Relaxed crystal structures

Ca3(PO4)2 (R-3m), no spin, relaxed in r2SCAN:
{"group": "R-3m", "cell": {"a": 5.245, "c": 18.639}, "sites": [["Ca", "3a", 0, 0, 0], ["Ca", "6c", 0, 0, 0.2032], ["P", "6c", 0, 0, 0.4051], ["O", "6c", 0, 0, 0.3233], ["O", "18h", 0.8398, 0.1602, 0.433]]}

ZnO (P63mc), no spin, relaxed in r2SCAN:
{"group": "P6_3mc", "cell": {"a": 3.235, "c": 5.21}, "sites": [["Zn", "2b", "1/3", "2/3", 0], ["O", "2b", "1/3", "2/3", 0.3798]]}
